Relaxed surfaces of Ti2InN (P63/mmc)

Miller indices refer to the conventional cell with roughly a = 3.0 Å, c = 13.9 Å. A slab's termination, or an adsorbate's site, needn't be the most stable one. Unless it was free, the lattice is the bulk crystal's, which may come from another functional.

A (10-13) slab (20 In, 20 N and 40 Ti atoms), relaxed in PBEsol:
80
Lattice="3.0524 0 0 0 31.9857 0 0 0 26.1777" pbc="T T F"
N 0 5.855 7.516
In 1.526 9.623 8.126
In 0 25.501 8.129
In 0 1.241 8.421
Ti 0 4.204 8.415
Ti 1.526 6.531 8.441
Ti 1.526 20.199 8.42
N 0 29.349 8.439
Ti 1.526 30.675 8.427
N 1.526 13.41 8.482
Ti 0 14.731 8.473
In 1.526 17.277 8.468
Ti 0 22.483 8.707
Ti 0 12.066 8.783
Ti 1.526 28.008 8.758
N 1.526 4.757 9.623
N 0 20.709 9.673
In 0 8.226 10.452
In 1.526 24.207 10.533
Ti 1.526 2.882 10.601
Ti 1.526 13.477 10.64
Ti 0 18.895 10.636
Ti 0 29.442 10.594
N 0 12.085 10.835
N 1.526 28.05 10.806
In 1.526 0.01 10.931
Ti 0 5.243 10.927
Ti 1.526 10.701 11.039
In 0 16.019 10.994
Ti 1.526 21.24 10.968
Ti 0 26.666 11.03
N 0 3.404 11.909
N 1.526 19.405 11.964
In 1.526 6.859 12.843
Ti 0 1.587 12.909
Ti 0 12.151 12.902
In 0 22.854 12.898
Ti 1.526 28.133 12.863
Ti 1.526 17.589 12.959
N 1.526 10.75 13.089
N 0 26.743 13.089
Ti 1.526 3.911 13.218
Ti 0 9.348 13.276
In 1.526 14.64 13.335
Ti 0 19.913 13.269
Ti 1.526 25.352 13.315
In 0 30.632 13.28
N 1.526 2.095 14.214
N 0 18.096 14.269
Ti 1.526 10.798 15.138
Ti 0 26.82 15.147
Ti 1.526 0.26 15.21
In 0 5.481 15.184
In 1.526 21.489 15.247
N 0 9.415 15.343
Ti 0 16.256 15.25
N 1.526 25.435 15.372
Ti 0 2.605 15.541
Ti 1.526 8.022 15.538
Ti 1.526 18.617 15.577
Ti 0 24.043 15.583
In 1.526 29.278 15.645
In 0 13.274 15.726
N 0 0.79 16.505
N 1.526 16.743 16.555
Ti 0 9.433 17.395
Ti 1.526 25.477 17.42
Ti 0 31.003 17.471
In 1.526 4.223 17.71
Ti 0 6.768 17.705
N 1.526 8.09 17.696
Ti 1.526 14.968 17.736
N 0 24.136 17.738
Ti 1.526 1.3 17.758
Ti 0 17.296 17.762
In 0 20.258 17.757
Ti 1.526 22.81 17.75
In 0 27.984 18.048
In 1.526 11.877 18.052
N 0 15.644 18.662

A (10-12) slab (10 In, 10 N and 20 Ti atoms), relaxed in PBEsol:
40
Lattice="3.0524 0 0 0 14.8605 0 0 0 27.0124" pbc="T T F"
Ti 0 4.726 7.592
In 0 1.885 7.884
Ti 1.526 14.271 8.324
N 1.526 5.566 8.544
N 0 12.968 8.539
In 0 9.182 8.774
Ti 1.526 11.695 9.055
Ti 0 6.225 9.745
Ti 1.526 3.839 9.804
In 1.526 1.085 10.614
Ti 0 13.395 10.658
N 0 4.593 11.026
N 1.526 12.05 11.072
In 1.526 8.197 11.302
Ti 0 10.715 11.487
Ti 1.526 5.315 12.231
Ti 0 2.955 12.307
In 0 0.11 13.145
Ti 1.526 12.448 13.097
N 1.526 3.668 13.506
N 0 11.099 13.506
In 0 7.227 13.867
Ti 1.526 9.75 13.915
Ti 0 4.382 14.705
Ti 1.526 2.022 14.782
Ti 0 11.483 15.525
In 1.526 14 15.71
N 1.526 10.147 15.941
N 0 2.744 15.986
In 1.526 6.252 16.398
Ti 0 8.803 16.355
Ti 1.526 3.498 17.208
Ti 0 1.112 17.267
Ti 1.526 10.502 17.958
In 0 13.016 18.239
N 1.526 1.771 18.468
N 0 9.23 18.474
Ti 1.526 7.926 18.689
In 0 5.452 19.129
Ti 0 2.611 19.421

A (0001) slab (4 In, 4 N and 8 Ti atoms), relaxed in PBEsol:
16
Lattice="3.0524 0 0 0 5.2868 0 0 0 28.5882" pbc="T T F"
In 1.526 3.667 7.385
Ti 1.526 1 9.707
Ti 0 3.624 9.764
N 0 0.112 10.799
N 1.526 2.74 10.865
Ti 0 1.85 11.915
Ti 1.526 4.517 11.917
In 1.526 0.99 14.302
In 0 3.634 14.287
Ti 0 1.874 16.671
Ti 1.526 4.494 16.673
N 0 0.097 17.723
N 1.526 2.755 17.789
Ti 1.526 0.981 18.824
Ti 0 3.643 18.881
In 0 1.023 21.203

A (10-13) slab (10 In, 10 N and 20 Ti atoms), relaxed in PBEsol with the first 16 atoms held:
40
Lattice="3.0524 0 0 1.5262 15.9929 0 0 0 25.2491" pbc="T T F"
N 1.526 4.72 11.012
Ti 1.526 13.454 11.941
Ti 1.526 2.889 11.997
In 3.052 8.172 11.969
N 3.052 12.061 12.16
Ti 3.052 5.239 12.324
Ti 1.526 10.667 12.379
In 3.052 15.95 12.352
N 3.052 3.409 13.308
Ti 3.052 12.143 14.237
Ti 3.052 1.579 14.292
In 1.526 6.861 14.264
N 1.526 10.75 14.456
Ti 1.526 3.928 14.619
In 1.526 14.639 14.647
Ti 3.052 9.357 14.675
In 3.052 10.835 7.199
Ti 3.052 0.022 7.509
In 1.526 2.585 7.504
Ti 1.526 5.517 7.48
N 3.052 14.688 7.516
Ti 3.052 7.804 7.77
Ti 1.526 13.346 7.832
N 3.052 6.027 8.733
In 1.526 9.528 9.598
Ti 3.052 4.208 9.686
Ti 3.052 14.768 9.672
N 1.526 13.374 9.879
In 3.052 1.329 10.018
Ti 1.526 6.559 10.028
Ti 3.052 11.989 10.102
N 1.526 2.064 15.595
Ti 1.526 10.787 16.505
Ti 1.526 0.284 16.759
Ti 3.052 2.61 16.807
In 3.052 5.576 16.775
Ti 1.526 8.118 16.822
N 3.052 9.445 16.822
In 3.052 13.26 17.062
N 3.052 0.954 17.692

A (10-14) slab (10 In, 10 N and 20 Ti atoms), relaxed in PBEsol:
40
Lattice="3.0524 0 0 0 17.4552 0 0 0 24.5831" pbc="T T F"
In 1.526 8.865 7.22
Ti 1.526 5.668 7.521
N 1.526 12.664 8.018
Ti 0 11.287 8.15
N 1.526 3.916 8.186
Ti 0 13.983 8.184
In 1.526 16.561 8.509
Ti 1.526 2.08 8.91
In 0 7.285 9.423
Ti 0 4.308 9.461
N 0 2.351 10.216
Ti 1.526 9.653 10.238
N 0 11.055 10.193
Ti 1.526 12.46 10.166
In 0 14.956 10.832
Ti 0 0.397 10.912
Ti 1.526 2.661 11.57
In 1.526 5.625 11.61
Ti 0 10.851 12.248
N 1.526 0.721 12.292
Ti 0 8.047 12.336
N 1.526 9.449 12.292
In 1.526 13.273 12.973
Ti 1.526 16.237 13.013
Ti 0 1.045 13.672
In 0 3.942 13.751
Ti 1.526 9.245 14.345
Ti 1.526 6.438 14.417
N 0 7.843 14.39
N 0 16.547 14.368
Ti 0 14.59 15.122
In 0 11.612 15.161
Ti 1.526 16.817 15.673
In 1.526 2.337 16.074
Ti 0 4.914 16.399
Ti 0 7.611 16.433
N 1.526 14.982 16.397
N 1.526 6.234 16.565
Ti 1.526 13.229 17.062
In 1.526 10.033 17.363

A (1 0 -1 10) slab (18 In, 18 N and 36 Ti atoms), relaxed in PBEsol:
72
Lattice="3.0524 0 0 0 29.8604 0 0 0 25.6658" pbc="T T F"
Ti 1.526 5.031 7.474
In 0 14.64 7.595
N 0 6.369 7.841
Ti 1.526 19.368 7.925
In 0 28.947 7.857
N 1.526 21.333 8.028
Ti 1.526 23.217 8.108
Ti 1.526 7.49 8.539
Ti 0 2.694 8.621
In 1.526 12.231 8.902
Ti 0 17.056 9.089
In 1.526 26.271 9.101
N 1.526 3.982 9.179
N 0 19.113 9.225
Ti 0 21.171 9.341
Ti 0 5.31 9.72
Ti 1.526 0.448 9.859
In 0 9.699 9.865
Ti 1.526 14.704 10.343
N 0 1.727 10.437
N 1.526 16.765 10.448
In 0 23.911 10.499
Ti 1.526 18.831 10.59
Ti 1.526 3.002 10.957
Ti 0 27.991 11.032
In 1.526 7.297 11.351
Ti 0 12.331 11.45
N 1.526 29.257 11.621
N 0 14.4 11.709
Ti 0 16.469 11.826
In 1.526 21.534 11.808
Ti 0 0.665 12.197
Ti 1.526 25.701 12.242
In 0 4.916 12.598
Ti 1.526 9.974 12.575
N 1.526 12.029 12.833
N 0 26.96 12.833
Ti 1.526 14.085 13.091
In 0 19.143 13.068
Ti 1.526 28.218 13.424
Ti 0 23.394 13.469
Ti 0 7.589 13.84
In 1.526 2.525 13.858
N 0 9.659 13.956
N 1.526 24.662 14.045
Ti 0 11.727 14.215
In 1.526 16.762 14.315
Ti 0 25.928 14.634
Ti 1.526 21.056 14.709
Ti 1.526 5.228 15.076
In 0 0.147 15.167
N 1.526 7.293 15.218
N 0 22.331 15.229
Ti 1.526 9.354 15.323
In 0 14.359 15.801
Ti 1.526 23.61 15.806
Ti 0 18.749 15.946
Ti 0 2.887 16.324
N 0 4.946 16.441
N 1.526 20.076 16.487
Ti 0 7.003 16.577
In 1.526 27.648 16.564
In 1.526 11.828 16.764
Ti 0 21.364 17.045
Ti 1.526 16.569 17.127
Ti 1.526 0.841 17.557
N 1.526 2.726 17.638
Ti 1.526 4.69 17.741
N 0 17.69 17.825
In 0 24.972 17.809
In 0 9.419 18.071
Ti 1.526 19.028 18.192

A (10-18) slab (16 In, 16 N and 32 Ti atoms), relaxed in PBEsol:
64
Lattice="3.0524 0 0 0 25.3 0 0 0 25.8249" pbc="T T F"
In 0 4.758 7.035
Ti 0 8.423 7.576
N 1.526 9.787 7.773
N 1.526 22.44 7.944
Ti 1.526 24.325 7.853
Ti 1.526 20.477 8.019
In 0 15.752 8.118
Ti 0 10.971 8.376
In 1.526 2.167 8.544
Ti 1.526 6.264 8.922
N 0 20.34 9.334
Ti 0 22.4 9.267
N 0 7.59 9.399
Ti 0 18.282 9.398
In 1.526 13.304 9.511
Ti 1.526 8.944 9.771
In 0 25.239 10.169
Ti 0 4.05 10.299
Ti 1.526 20.177 10.721
N 1.526 5.378 10.755
Ti 1.526 16.013 10.793
N 1.526 18.096 10.77
Ti 0 6.704 11.214
In 0 11.064 11.207
Ti 1.526 1.873 11.738
In 1.526 22.995 11.688
N 0 3.191 12.19
Ti 0 13.805 12.21
N 0 15.87 12.199
Ti 0 17.931 12.158
Ti 1.526 4.506 12.631
In 1.526 8.781 12.664
In 0 20.719 13.161
Ti 0 24.994 13.194
N 1.526 1.009 13.635
N 1.526 13.63 13.626
Ti 1.526 15.695 13.615
Ti 1.526 11.569 13.667
Ti 0 2.327 14.087
In 0 6.506 14.137
In 1.526 18.436 14.618
Ti 1.526 22.796 14.611
Ti 0 13.487 15.032
Ti 0 9.323 15.104
N 0 11.404 15.055
N 0 24.122 15.07
Ti 1.526 0.15 15.526
In 1.526 4.261 15.656
Ti 0 20.556 16.054
In 0 16.196 16.314
Ti 1.526 11.219 16.427
N 1.526 21.91 16.426
N 1.526 9.16 16.491
Ti 1.526 7.1 16.558
Ti 0 23.236 16.903
In 0 2.033 17.281
Ti 1.526 18.529 17.449
In 1.526 13.748 17.707
Ti 0 9.023 17.805
N 0 7.06 17.881
Ti 0 5.175 17.972
N 0 19.713 18.052
Ti 1.526 21.077 18.249
In 1.526 24.742 18.79

A (10-15) slab (12 In, 12 N and 24 Ti atoms), relaxed in PBEsol with the first 18 atoms held:
48
Lattice="3.0524 0 0 1.5262 19.1722 0 0 0 25.8701" pbc="T T F"
Ti 1.526 14.901 10.861
Ti 1.526 5.011 11.18
N 3.052 6.416 11.301
Ti 1.526 7.821 11.421
Ti 3.052 17.103 11.741
In 1.526 0.864 12.098
N 3.052 15.091 12.258
In 3.052 10.146 12.418
Ti 3.052 13.078 12.775
Ti 3.052 3.188 13.095
N 1.526 4.594 13.215
Ti 3.052 5.999 13.336
Ti 1.526 15.281 13.655
In 1.526 18.213 14.013
N 1.526 13.268 14.173
In 1.526 8.324 14.332
Ti 1.526 11.256 14.69
Ti 1.526 1.366 15.009
N 3.052 10.055 7.403
Ti 1.526 8.682 7.488
Ti 1.526 11.355 7.718
Ti 1.526 1.343 8.042
In 1.526 4.68 7.992
In 3.052 13.889 8.322
N 3.052 18.702 8.508
Ti 3.052 16.799 9.039
Ti 3.052 6.833 9.294
N 1.526 8.233 9.434
Ti 3.052 9.648 9.534
Ti 1.526 18.957 9.816
In 3.052 2.785 10.073
N 1.526 16.926 10.363
In 1.526 12.049 10.461
N 3.052 2.772 15.119
Ti 1.526 4.162 15.229
Ti 3.052 13.45 15.558
N 3.052 11.416 16.069
In 3.052 16.351 16.171
In 3.052 6.415 16.306
Ti 3.052 9.375 16.591
Ti 1.526 18.842 16.787
N 1.526 0.948 17.12
Ti 3.052 2.327 17.134
Ti 1.526 11.499 17.401
N 1.526 9.6 17.903
In 1.526 14.26 18.064
In 1.526 4.62 18.328
Ti 1.526 7.789 18.376

A (20-23) slab (18 In, 18 N and 36 Ti atoms), relaxed in PBEsol with the first 25 atoms held:
72
Lattice="3.0524 0 0 1.5262 28.8863 0 0 0 27.3938" pbc="T T F"
N 3.052 26.709 11.677
Ti 1.526 6.043 12.191
In 3.052 15.726 12.206
Ti 1.526 25.408 12.222
N 1.526 19.306 12.312
Ti 3.052 3.683 12.434
Ti 1.526 13.204 12.403
In 3.052 22.887 12.418
N 3.052 11.903 12.948
In 3.052 0.92 13.477
Ti 1.526 10.602 13.493
Ti 3.052 20.123 13.462
N 1.526 4.5 13.583
In 3.052 8.081 13.689
Ti 1.526 17.764 13.705
Ti 3.052 27.284 13.674
N 1.526 25.984 14.219
Ti 3.052 5.317 14.733
In 1.526 15 14.748
Ti 3.052 24.683 14.764
Ti 3.052 12.478 14.945
N 3.052 18.58 14.854
Ti 1.526 2.957 14.976
In 1.526 22.161 14.96
N 1.526 11.177 15.49
Ti 3.052 5.071 7.645
In 3.052 2.246 8.117
N 1.526 6.026 8.503
Ti 3.052 28.69 8.756
Ti 1.526 19.137 8.907
N 1.526 27.404 9.079
In 1.526 16.32 9.422
Ti 3.052 6.721 9.686
In 1.526 23.638 9.744
Ti 3.052 26.18 9.705
N 3.052 20.064 9.775
Ti 1.526 4.366 9.883
Ti 3.052 13.877 10.029
N 1.526 12.591 10.344
In 1.526 1.673 10.892
Ti 1.526 20.829 10.916
In 1.526 8.865 10.971
Ti 3.052 11.37 10.971
N 3.052 5.21 11.058
Ti 3.052 18.433 11.16
Ti 1.526 28.011 11.153
Ti 3.052 9.869 16.011
Ti 1.526 19.42 15.976
In 1.526 0.169 16.139
N 3.052 3.776 16.123
Ti 1.526 26.535 16.204
In 1.526 7.321 16.28
Ti 3.052 17.07 16.288
N 3.052 25.245 16.746
Ti 1.526 4.633 17.282
Ti 1.526 23.945 17.281
In 3.052 14.252 17.427
N 1.526 17.85 17.429
Ti 3.052 2.259 17.537
Ti 1.526 11.71 17.456
In 3.052 21.424 17.511
N 3.052 10.486 18.085
Ti 1.526 9.201 18.408
Ti 3.052 18.746 18.395
N 1.526 3.018 18.679
Ti 3.052 25.746 18.733
In 1.526 28.284 18.755
In 3.052 6.756 19.044
N 1.526 24.513 19.364
Ti 3.052 3.938 19.554
Ti 3.052 23.227 19.679
In 1.526 20.666 20.149

A (10-16) slab (12 In, 12 N and 24 Ti atoms), relaxed in PBEsol:
48
Lattice="3.0524 0 0 0 21.0817 0 0 0 24.0721" pbc="T T F"
In 1.526 19.095 7.218
Ti 1.526 4.466 7.458
Ti 1.526 11.721 7.577
N 0 13.098 7.602
In 1.526 7.751 7.697
N 1.526 2.626 7.789
Ti 1.526 14.347 8.045
Ti 1.526 0.691 8.139
In 0 16.816 8.852
Ti 0 2.737 9.113
Ti 0 9.744 9.223
N 0 0.659 9.477
N 1.526 11.106 9.491
In 0 5.682 9.606
Ti 0 12.502 9.689
Ti 0 19.668 9.788
In 1.526 14.791 10.841
Ti 1.526 0.688 10.864
Ti 1.526 7.767 10.915
N 0 9.14 11.179
N 1.526 19.715 11.188
Ti 1.526 10.504 11.435
In 1.526 3.598 11.459
Ti 1.526 17.662 11.465
Ti 0 5.806 12.637
In 0 12.712 12.613
Ti 0 19.73 12.607
N 1.526 7.17 12.894
N 0 17.676 12.884
In 0 1.519 13.231
Ti 0 8.542 13.157
Ti 0 15.622 13.208
Ti 1.526 17.723 14.284
Ti 1.526 3.808 14.383
In 1.526 10.628 14.466
N 0 5.204 14.581
N 1.526 15.651 14.595
Ti 1.526 6.566 14.849
Ti 1.526 13.573 14.959
In 1.526 20.576 15.22
Ti 0 15.619 15.934
Ti 0 1.963 16.027
N 0 13.684 16.283
In 0 8.559 16.376
N 1.526 3.212 16.47
Ti 0 4.589 16.495
Ti 0 11.844 16.614
In 0 18.297 16.854
